Relaxed structures: amorphous Ge31As14Se55

A learned potential made each cell by melting and quenching, and DFT then relaxed it at 0 K.

A cell of the glass, with its volume free (14 As, 31 Ge and 55 Se atoms), relaxed in r2SCAN+rVV10:
100
Lattice="14.2154 0 0 0 14.2154 0 0 0 14.2154" pbc="T T T"
As 10.215 8.133 0.314
Se 12.477 8.824 0.318
Se 2.134 2.995 0.423
As 13.347 0.434 0.625
Ge 9.738 13.745 0.723
Se 10.916 5.665 0.808
Ge 3.703 10.806 0.86
Ge 11.847 11.05 0.866
Ge 0.191 4.149 1.243
Se 5.293 8.885 1.235
As 12.209 3.123 1.311
Se 1.589 9.735 1.253
Ge 2.826 14.102 1.375
Se 5.55 2.355 1.491
Ge 5.808 4.719 1.743
Se 7.893 13.384 2.164
Se 11.576 14.12 2.191
Se 7.884 5.649 2.329
Ge 3.235 7.443 2.275
As 3.301 2.136 2.354
Se 0.627 14.054 2.445
Se 4.084 12.381 2.567
Se 9.784 8.548 2.69
As 11.061 10.522 3.181
Se 0.395 4.954 3.478
Se 8.581 2.468 3.561
Ge 12.464 3.878 3.617
Se 4.556 5.582 3.598
As 1.62 10.214 3.619
Ge 9.113 11.939 3.618
Se 14.087 8.548 3.886
Ge 6.708 6.881 4.174
Se 3.543 8.889 4.246
Se 7.499 10.537 4.672
Se 10.903 5.37 4.776
Se 12.554 1.868 4.876
Se 6.349 0.019 5.347
Ge 8.585 0.846 5.293
Se 10.163 13.319 5.284
Ge 9.202 3.859 5.373
Se 2.708 0.062 5.935
As 0.454 13.357 6.049
Se 7.192 5.076 6.135
Ge 14.055 8.751 6.253
Ge 6.896 12.122 6.329
Se 12.363 10.422 6.574
Se 1.413 3.376 6.94
Se 2.855 6.516 6.93
Ge 13.499 2.359 6.958
Se 9.312 2.215 7.088
Se 13.159 6.726 7.111
As 2.003 9.545 7.217
Se 4.887 11.23 7.201
Ge 0.879 5.548 7.797
Ge 0.923 11.69 7.803
Ge 3.882 13.333 7.792
Se 13.574 0.214 7.889
Se 6.669 8.249 7.903
Se 8.606 12.296 7.966
Ge 7.691 6.142 8.35
Se 12.148 3.492 8.512
Se 10.006 6.245 8.56
Se 5.568 0.52 8.747
Se 13.013 11.066 8.74
As 4.249 6.088 8.865
Se 1.608 9.021 9.533
Se 2.304 12.762 9.467
Ge 2.657 1.877 9.913
Ge 6.137 9.396 10.042
Ge 7.792 11.388 10.027
Ge 3.801 8.297 10.126
Se 6.593 5.236 10.245
As 0.8 5.701 10.255
Se 8.156 2.393 10.368
Ge 13.665 3.621 10.36
Se 2.962 4.661 10.48
Se 9.854 10.219 10.466
Se 10.919 14.041 10.688
As 5.141 13.55 10.809
Ge 10.112 5.56 10.882
Se 0.582 1.785 11.254
Se 11.688 7.26 11.523
Ge 8.867 0.558 11.619
Ge 11 11.923 11.737
Se 11.793 3.704 11.909
Se 13.342 11.504 11.91
As 7.261 12.923 11.942
Ge 8.097 4.279 11.971
Se 4.12 1.139 12.069
Se 7.12 8.506 12.093
Se 3.132 8.019 12.384
Se 3.639 11.614 12.878
Ge 2.316 13.705 13.109
Ge 12.36 5.714 13.191
Ge 5.263 7.699 13.339
Se 0.426 5.839 13.722
Se 9.179 1.509 13.79
Se 4.99 5.369 13.82
As 9.792 11.58 13.811
As 13.843 12.227 14.147

A cell of the glass, with its volume free (14 As, 31 Ge and 55 Se atoms), relaxed in r2SCAN+rVV10:
100
Lattice="14.1907 0 0 0 14.1907 0 0 0 14.1907" pbc="T T T"
Se 2.877 9.275 0.278
Ge 12.37 10.932 0.525
Se 5.395 12.175 0.495
Se 10.425 12.447 0.508
Se 9.915 3.149 0.568
Se 3.666 1.573 0.684
Se 7.835 9.519 0.892
Se 7.34 1.218 1.136
Ge 8.201 4.888 1.075
Se 11.325 8.929 1.153
As 1.147 3.65 1.286
Ge 5.293 0.089 1.638
Se 13.121 4.592 1.633
Ge 1.836 0.37 1.692
Ge 13.401 7.9 1.927
As 6.554 3.287 2.064
Ge 6.631 11.063 2.242
Se 9.598 6.346 2.39
Se 13.472 11.986 2.352
Se 2.595 12.632 2.818
Se 2.204 6.559 2.886
As 0.633 1.976 3.097
Ge 10.803 3.281 3.146
Se 10.998 0.804 3.159
Se 5.911 6.352 3.173
As 3.907 4.997 3.393
Ge 13.653 9.865 3.473
Se 5.073 10.02 3.735
Se 7.886 12.406 3.663
As 4.326 13.943 3.834
Se 7.986 3.127 4.01
As 2.556 2.146 4.738
As 9.294 6.606 4.84
Se 1.469 9.955 4.803
Ge 7.206 5.276 4.858
Ge 1.565 7.616 4.946
Se 8.549 8.841 4.915
Se 11.845 9.96 5.065
Ge 5.816 12.207 5.087
Se 13.67 6.483 5.22
Ge 12.01 0.802 5.281
Se 13.936 13.536 5.35
Ge 6.199 8.715 5.739
Se 12.682 2.992 5.825
Ge 3.764 5.215 5.839
Se 6.498 0.766 6.116
Se 1.858 3.94 6.323
Ge 12.648 8.215 6.443
As 1.403 0.721 6.508
Se 2.984 13.033 6.633
Se 3.153 7.347 6.654
Se 5.917 4.737 6.788
Se 10.525 13.897 6.901
Se 9.196 3.298 7.187
Ge 8.573 1.02 7.332
Se 7.109 10.529 7.419
Ge 4.92 13.98 7.742
As 10.854 7.347 7.927
Ge 11.515 2.84 8.067
Se 14.107 8.935 8.196
Se 10.928 10.658 8.338
Se 4.143 1.831 8.725
Se 12.107 5.371 8.778
Ge 5.813 11.892 8.866
As 12.097 8.872 9.489
Se 7.989 0.694 9.635
Se 2.915 9.073 9.7
As 7.761 3.699 10.075
Se 8.433 6.076 10.059
Ge 9.949 11.496 10.297
Ge 7.742 12.585 10.275
Se 1.596 13.273 10.31
Se 5.114 5.848 10.371
Ge 4.271 10.872 10.52
Ge 3.03 0.949 10.621
Ge 10.554 5.249 10.693
Se 9.924 2.99 10.937
Se 11.495 13.154 11.061
Ge 4.32 7.912 11.196
Se 2.083 2.9 11.55
Se 5.93 9.575 11.707
Se 9.815 9.729 11.907
Se 4.648 14.002 11.913
Se 6.484 2.937 12.139
As 2.946 12.258 12.079
Se 12.785 2.725 12.343
Ge 5.773 5.111 12.556
Se 11.395 6.292 12.681
Se 0.784 6.878 12.673
As 7.802 13.182 12.678
Se 13.758 10.633 12.815
As 10.196 14.084 12.793
Ge 3.045 7.3 13.182
Ge 0.688 2.22 13.406
Se 7.638 6.326 13.468
Ge 8.73 11.067 13.531
Ge 11.863 4.261 13.842
Se 0.486 14.106 13.943
Se 3.972 5.269 14.087
Ge 0.514 8.806 14.142

A cell of the glass, with its volume free (14 As, 31 Ge and 55 Se atoms), relaxed in r2SCAN+rVV10:
100
Lattice="14.127 0 0 0 14.127 0 0 0 14.127" pbc="T T T"
Se 13.003 4.027 0.383
Ge 5.19 12.928 0.47
Ge 8.661 7.764 0.6
Se 1.277 6.872 0.92
Ge 5.224 6.338 1.094
Se 13.216 9.853 1.156
Se 7.014 11.631 1.373
Se 10.649 12.683 1.428
Se 0.047 13.971 1.408
Se 7.5 5.942 1.586
Se 4.287 8.484 1.566
Ge 11.539 8.227 1.69
Se 4.123 0.406 1.959
Ge 13.912 5.453 2.042
Se 4.382 4.387 2.151
Se 7.753 1.092 2.338
Se 9.45 9.161 2.364
Ge 8.533 13.012 2.566
Ge 2.044 13.695 2.719
Se 2.331 11.306 2.825
Ge 2.493 7.54 2.873
Ge 12.377 13.388 2.912
Ge 0.134 10.369 3.218
Se 12.2 6.591 3.276
Se 9.448 4.026 3.364
Se 0.881 4.176 3.75
Ge 2.949 5.322 3.795
Se 12.044 1.328 4.008
Ge 8.554 2.088 4.362
Se 0.961 8.512 4.48
Se 12.978 11.772 4.598
Se 1.877 0.92 4.679
Ge 6.333 4.93 4.726
Se 8.709 11.983 4.681
Se 4.738 8.671 4.906
As 9.931 5.324 5.343
Ge 7.831 8.876 5.288
Se 4.828 12.397 5.282
As 10.296 0.814 5.577
Ge 3.14 10.39 5.581
Se 6.696 2.617 5.716
As 12.108 4.189 5.787
Se 3.97 4.951 5.901
Se 10.341 8.911 5.931
Ge 3.186 13.851 6.284
Ge 7.137 12.796 6.461
Se 7.172 6.64 6.597
Ge 4.783 7.286 6.93
As 10.984 2.526 7.254
As 9.028 4.084 7.33
As 12.39 5.991 7.409
Se 7.271 10.414 7.441
Se 1.367 12.787 7.373
Ge 9.645 10.087 7.783
Se 4.208 1.107 7.901
Se 0.608 2.885 7.859
Se 1.566 6.448 8.132
Se 11.044 11.997 8.218
Se 3.239 9.816 8.348
Se 10.305 5.689 8.603
Se 13.551 9.826 8.857
As 13.978 4.9 8.962
Ge 2.578 11.987 9.266
As 8.869 0.747 9.367
As 4.717 13.318 9.356
Ge 0.687 7.968 9.741
Se 5.763 7.478 9.81
Se 9.564 8.858 9.796
As 1.549 2.088 9.878
Se 7.1 2.258 9.9
Se 3.068 3.983 10.404
Ge 11.861 9.078 10.405
Ge 4.122 9.105 10.466
Se 11.967 3.511 10.582
Ge 10.675 12.258 10.576
Se 8.391 12.895 10.73
Ge 10.552 1.622 11
Se 12.927 7.049 11.015
Ge 0.789 12.018 11.066
Se 12.12 14.008 11.282
Se 5.146 10.979 11.499
Ge 4.194 0.162 11.566
As 13.837 2.424 11.651
As 2.2 8.111 11.66
Se 8.417 5.488 11.755
Ge 7.702 3.228 12.014
Ge 6.54 6.946 11.988
Ge 3.688 2.511 12.142
Se 11.516 10.67 12.137
Se 0.977 9.98 12.462
Se 2.376 13.216 12.757
As 6.29 0.267 12.918
As 0.654 4.331 12.891
Se 4.666 5.876 12.956
Se 9.435 2.057 13.078
Se 7.24 8.89 13.196
Se 5.819 2.642 13.508
Ge 3.63 11.142 13.546
Se 10.779 7.125 13.837
Se 2.137 2.687 13.917

A cell of the glass, with its volume free (14 As, 31 Ge and 55 Se atoms), relaxed in r2SCAN+rVV10:
100
Lattice="14.0972 0 0 0 14.0972 0 0 0 14.0972" pbc="T T T"
Se 8.884 13.861 0.399
Se 11.559 2.061 0.52
Ge 10.189 3.994 0.748
Se 2.694 11.171 0.934
Se 0.172 8.412 1.114
Se 3.448 4.144 1.171
Se 9.386 8.49 1.266
Se 8.033 3.284 1.514
Se 13.121 11.951 1.659
As 5.812 13.865 1.996
Se 11.218 5.564 2.203
Ge 0.781 10.457 2.259
Ge 3.551 12.783 2.415
Se 3.442 7.863 2.454
Ge 1.766 4.761 2.715
Se 6.422 10.265 2.748
Se 0.185 2.984 2.804
As 1.191 7.199 2.93
Ge 8.747 9.817 3.039
Se 1.906 0.167 3.185
Se 9.641 12.05 3.2
Se 5.397 1.67 3.442
Se 6.718 6.147 3.401
Ge 12.377 4.074 3.702
Ge 11.954 11.73 3.723
Ge 4.518 6.577 4.137
Se 10.865 2.488 4.507
As 6.351 11.883 4.499
Se 3.895 11.586 4.633
Se 3.101 4.731 4.704
Se 12.348 9.639 4.742
Ge 0.572 10.211 4.84
As 7.265 1.229 4.885
Se 12.653 13.484 5.19
Se 8.946 8.908 5.268
Se 13.103 5.57 5.409
Ge 2.625 13.653 5.42
Ge 9.737 4.534 5.529
Ge 7.267 6.741 5.739
Se 1.473 8.216 5.798
Se 7.355 3.442 5.868
Se 5.031 7.778 6.089
Ge 0.539 12.478 6.111
Ge 7.591 10.627 6.343
As 3.858 1.522 6.39
Se 5.925 0.292 6.766
Se 8.896 12.605 6.759
Se 0.32 2.205 7.079
Ge 12.909 4.129 7.349
As 10.568 3.544 7.689
As 2.27 9.291 7.781
Se 1.787 5.507 8.02
Se 10.785 7.348 8.048
Se 6.84 9.558 8.245
Ge 7.104 2.39 8.262
Se 3.691 12.144 8.251
Se 4.914 3.504 8.5
Se 14.081 12.631 8.453
As 0 9.612 8.717
As 3.732 1.39 8.849
Se 10.714 0.465 8.892
Ge 9.501 12.559 9.047
As 1.42 2.345 9.226
Ge 2.756 7.348 9.202
Se 10.96 10.709 9.201
As 10.459 5.337 9.349
Ge 12.858 7.518 9.262
Ge 5.919 11.62 9.322
As 13.899 5.241 9.366
Se 8.046 5.285 9.568
Se 5.042 6.899 9.668
Ge 0.912 0.057 10.117
Ge 2.962 11.359 10.411
Se 7.876 12.779 10.778
Se 12.119 2.838 11.008
As 0.865 10.088 10.987
Ge 11.451 0.554 11.143
As 1.431 7.688 11.245
Ge 10.463 9.614 11.224
Se 4.962 10.462 11.256
Se 3.379 3.977 11.47
Se 2.711 13.429 11.539
Se 12.187 7.997 11.567
Se 7.87 2.377 11.691
Se 8.385 8.7 11.702
Se 13.353 13.353 11.655
Ge 4.501 6.063 11.813
Ge 8.037 4.752 11.931
Ge 9.705 13.288 12.347
Se 10.046 5.479 12.985
Se 3.053 7.522 13.007
Ge 13.171 2.982 13.134
Se 10.749 11.176 13.101
Se 6.386 5.858 13.237
Se 1.071 1.71 13.266
Ge 2.041 3.884 13.411
Se -0.001 5.153 13.442
Ge 8.353 10.174 13.751
Ge 7.561 1.66 13.924
Se 5.293 0.9 14.038

A cell of the glass, with its volume free (14 As, 31 Ge and 55 Se atoms), relaxed in r2SCAN+rVV10:
100
Lattice="14.0901 0 0 0 14.0901 0 0 0 14.0901" pbc="T T T"
Ge 5.97 8.045 0.14
Se 11.141 9.065 0.125
Se 7.346 13.498 0.163
Se 0.991 0.979 0.315
Se 8.04 8.982 0.494
Ge 9.209 0.761 0.708
Se 4.529 2.497 0.691
Se 1.54 5.051 0.887
Ge 8.775 6.476 0.869
Ge 12.811 10.484 1.111
As 0.791 9.195 1.345
Se 2.293 11.087 1.438
Se 8.284 2.714 1.757
Se 4.39 8.049 1.888
As 12.505 2.791 2.082
Ge 10.496 4.438 2.19
Se 10.21 13.399 2.278
As 7.044 13.13 2.557
Se 12.346 6.516 2.652
Ge 4.858 1.441 2.816
Se 4.607 13.185 2.838
Ge 0.43 5.405 2.917
Se 5.929 4.795 3.147
Ge 11.746 0.837 3.325
Se 11.714 10.561 3.265
Se 13.872 13.798 3.357
As 7.237 1.398 3.506
Ge 5.842 7.148 3.528
As 0.273 8.728 3.767
Se 13.934 3.362 3.972
As 8.198 7.818 4.013
Se 1.802 6.881 4.189
Se 8.058 10.246 4.153
Ge 13.369 11.798 4.495
Se 9.796 4.714 4.568
Se 3.549 2.294 4.675
As 1.529 10.683 4.68
Ge 11.593 6.139 4.956
Ge 5.099 4.005 5.197
Se 10.698 1.354 5.381
As 4.957 7.681 5.723
Ge 9.936 13.112 5.657
Se 11.086 8.19 6.102
As 7.348 7.494 6.428
Ge 6.388 0.473 6.487
Se 6.97 3.141 6.538
Ge 7.625 9.944 6.467
Ge 13.531 0.614 6.595
Se 13.105 5.289 6.583
Se 4.063 5.633 6.57
Se 12.331 12.36 6.572
Se 5.758 11.469 6.694
Se 1.783 13.558 6.654
Se 1.489 9.721 6.89
Se 8.652 0.124 7.681
Se 1.481 3.005 7.942
Ge 12.233 7.079 7.904
Se 9.421 10.456 7.994
Ge 1.48 11.741 8.165
As 5.6 3.225 8.569
Se 5.232 0.891 8.694
Se 4.485 8.657 8.81
Ge 5.139 10.944 8.928
Ge 2.348 0.923 8.981
Ge 13.966 0.333 9.088
Se 13.693 8.481 9.178
Ge 8.556 12.337 9.172
As 13.988 3.816 9.575
Se 3.272 12.099 9.711
Se 13.771 12.061 9.72
Se 9.947 2.96 9.791
Se 10.964 6.32 9.778
Ge 7.617 3.57 10.246
Se 6.741 11.633 10.529
Se 12.962 1.852 10.638
As 2.313 6.375 10.615
Se 7.835 7.704 10.608
Ge 5.508 7.748 10.718
Se 10.066 13.041 10.879
Se 4.56 5.601 10.966
Ge 12.379 7.766 11.041
Ge 9.437 1.239 11.3
Se 3.08 2.408 11.362
Ge 1.368 4.191 11.535
Se 7.184 1.742 11.783
Ge 7.986 5.603 11.799
Se 1.296 9.88 11.832
Se 11.219 9.635 11.963
Se 4.67 9.091 12.518
As 2.008 7.734 12.749
As 0.214 13.42 12.768
Se 13.66 6.881 12.894
Se 10.047 5.639 12.952
Se 3.993 13.046 12.956
Se 10.819 1.516 13.249
Ge 1.959 11.748 13.275
Ge 3.119 1.128 13.443
Ge 13.8 4.318 13.483
Se 6.494 5.689 13.816
Se 12.469 12.51 13.988

A cell of the glass, with its volume free (14 As, 31 Ge and 55 Se atoms), relaxed in r2SCAN+rVV10:
100
Lattice="14.1683 0 0 0 14.1683 0 0 0 14.1683" pbc="T T T"
Se 13.437 12.811 0.192
As 11.405 11.438 0.324
Ge 2.549 0.566 0.418
As 9.787 6.335 0.645
Ge 1.661 6.453 0.931
Se 0.014 8.123 0.995
Ge 12.931 4.349 1.244
Se 9.44 0.782 1.348
As 6.107 3.069 1.303
As 7.063 0.683 1.539
Se 8.054 11.205 1.537
Se 12.512 2.044 1.757
Se 3.712 7.232 1.927
Ge 9.985 12.68 1.914
Se 0.963 4.558 2.171
Se 11.292 5.677 2.426
Se 1.714 10.713 2.44
As 2.814 0.8 2.89
As 4.401 13.078 2.919
Se 7.63 7.476 3.1
Ge 8.703 9.599 3.168
Se 11.087 9.406 3.286
Se 4.919 3.51 3.37
Ge 2.932 8.9 3.402
As 6.573 13.971 3.782
Se 8.444 3.202 3.859
Se 10.963 13.109 4.066
Se 4.991 9.889 4.224
As 0.824 0.128 4.263
As 0.207 10.337 4.332
Ge 6.424 2.167 4.624
Ge 12.542 4.427 4.898
Ge 10.604 10.978 5.019
Se 1.412 8.361 5.12
Ge 3.861 12.056 5.086
Se 8.265 10.614 5.262
Se 12.005 2.036 5.408
As 7.864 6.729 5.415
Ge 1.407 12.192 5.457
Ge 9.711 2.28 5.707
Se 2.196 1.375 5.818
Se 4.31 6.36 6.031
Se 0.501 4.653 6.071
Ge 5.841 8.268 6.102
Se 10.007 7.412 6.178
Se 8.747 0.173 6.325
Se 5.394 12.758 6.741
Ge 11.044 5.203 6.844
Se 5.766 2.503 6.888
Se 11.827 10.688 6.987
As 8.893 4.031 7.213
Se 0.903 12.473 7.768
Ge 1.388 0.633 7.91
Ge 7.494 1.274 8.039
Se 4.793 9.385 7.982
Ge 14.079 4.019 8.227
Ge 3.96 7.158 8.254
Se 7.878 10.737 8.492
Ge 10.206 11.144 8.741
Se 13.661 1.734 8.803
Se 7.774 6.868 8.858
Se 12.174 5.239 8.991
Ge 4.547 13.307 8.955
As 1.685 6.869 9.097
Se 9.037 2.68 9.179
Se 3.243 1.101 9.319
Se 10.389 13.468 9.255
Se 1.856 4.524 9.541
Se 6.713 13.996 9.739
Ge 5.65 6.369 9.801
Ge 8.332 8.93 9.96
Se 10.663 9.371 10.249
Se 5.618 4.066 10.253
Se 3.945 11.521 10.339
Se 13.177 11.712 10.602
Ge 11.454 13.142 11.343
Se 9.295 5.376 11.434
Se 13.94 8.394 11.426
Ge 1.954 12.63 11.399
Ge 1.965 7.383 11.511
Se 11.719 1.273 12.018
Ge 7.185 4.384 12.011
Ge 5.591 7.538 11.974
Se 7.264 9.212 12.065
Ge 5.458 1.121 12.342
Se 3.611 8.877 12.344
Ge 0.264 10.811 12.545
Se 7.667 2.229 12.798
Se 9.864 12.097 12.774
Se 1.951 5.471 12.929
As 12.721 4.768 12.972
Se 1.069 1.787 13.156
Ge 12.899 7.246 13.335
As 10.309 4.401 13.391
Se 6.073 5.84 13.608
Se 10.747 8.171 13.589
Se 3.028 12.636 13.679
Ge 13.131 0.982 13.89
Se 4.158 2.554 14.145
Se 6.082 13.524 14.06
